Relaxed structures: Ag(111) on VC(110) (rock salt structure)

The metal film is strained to fit the substrate, and the learned potential PET-MAD placed it. DFT then relaxed the substrate's upper half and the film's two nearest planes, with the rest of the film rigid.

The substrate's slab alone (36 C and 36 V atoms), relaxed in r2SCAN+rVV10:
72
Lattice="2.9262 4.1383 0 -11.7048 8.2766 0 0 0 27.6842" pbc="T T F"
C -2.925 2.072 5.5
C 0.002 2.072 5.5
C -8.777 6.21 5.5
C -5.851 6.21 5.5
C -2.925 6.21 5.5
C -8.777 10.349 5.5
V 0.001 0.001 5.727
V -5.851 4.139 5.727
V -2.925 4.139 5.727
V 0.001 4.139 5.727
V -8.777 8.277 5.727
V -5.851 8.277 5.727
V -1.462 2.07 6.954
V 1.464 2.07 6.954
C -4.389 4.139 6.979
C -1.463 4.139 6.979
C 1.464 4.139 6.979
V -7.314 6.209 6.954
V -4.388 6.209 6.954
V -1.462 6.209 6.954
C -10.241 8.278 6.979
C -7.315 8.278 6.979
C -4.389 8.278 6.979
V -7.314 10.347 6.954
V 0 0 8.469
C -2.926 2.069 8.469
C 0 2.069 8.469
V -5.852 4.138 8.469
V -2.926 4.138 8.469
V 0 4.138 8.469
C -8.779 6.207 8.469
C -5.852 6.207 8.469
C -2.926 6.207 8.469
V -8.779 8.277 8.469
V -5.852 8.277 8.469
C -8.779 10.346 8.469
V -1.463 2.071 9.921
V 1.463 2.071 9.921
C -4.389 4.139 9.919
C -1.463 4.139 9.919
C 1.463 4.139 9.919
V -7.316 6.209 9.921
V -4.389 6.209 9.921
V -1.463 6.209 9.921
C -10.242 8.277 9.919
C -7.315 8.277 9.919
C -4.389 8.277 9.919
V -7.316 10.347 9.921
C 0 2.068 11.416
V -2.926 4.137 11.445
V 0 4.137 11.445
V 2.926 4.137 11.445
C -5.853 6.207 11.416
C -2.926 6.207 11.416
C 0 6.207 11.416
V -8.779 8.276 11.445
V -5.852 8.276 11.445
V -2.926 8.276 11.445
C -8.779 10.345 11.416
C -5.852 10.345 11.416
V -1.463 2.068 12.667
V 1.463 2.069 12.667
V -7.316 6.207 12.667
V -4.389 6.207 12.667
V -1.463 6.207 12.667
V -7.316 10.345 12.667
C -4.39 4.137 12.895
C -1.463 4.137 12.895
C 1.463 4.137 12.895
C -10.242 8.276 12.895
C -7.316 8.276 12.895
C -4.39 8.276 12.895

The strained film alone (40 Ag atoms), relaxed in r2SCAN+rVV10:
40
Lattice="2.9262 4.1383 0 -11.7048 8.2766 0 0 0 27.6842" pbc="T T F"
Ag -1.117 2.912 15.241
Ag 1.517 4.153 15.241
Ag -3.458 4.567 15.241
Ag -0.824 5.809 15.241
Ag -5.799 6.223 15.241
Ag -3.165 7.464 15.241
Ag -8.14 7.878 15.241
Ag -5.506 9.119 15.241
Ag -10.481 9.533 15.241
Ag -7.847 10.775 15.241
Ag -0.451 1.37 17.574
Ag -2.792 3.025 17.574
Ag -0.158 4.267 17.574
Ag -5.133 4.681 17.574
Ag -2.499 5.922 17.574
Ag -7.474 6.336 17.574
Ag -4.84 7.577 17.574
Ag -9.815 7.991 17.574
Ag -7.181 9.233 17.574
Ag -9.522 10.888 17.574
Ag 0.509 2.727 19.906
Ag -1.832 4.382 19.906
Ag 0.801 5.623 19.906
Ag -4.173 6.037 19.906
Ag -1.54 7.279 19.906
Ag -6.514 7.693 19.906
Ag -3.881 8.934 19.906
Ag -8.855 9.348 19.906
Ag -6.221 10.589 19.906
Ag -8.562 12.245 19.906
Ag -1.149 2.865 22.258
Ag 1.484 4.106 22.258
Ag -3.49 4.52 22.258
Ag -0.857 5.761 22.258
Ag -5.831 6.175 22.258
Ag -3.198 7.417 22.258
Ag -8.172 7.83 22.258
Ag -5.539 9.072 22.258
Ag -10.513 9.486 22.258
Ag -7.88 10.727 22.258
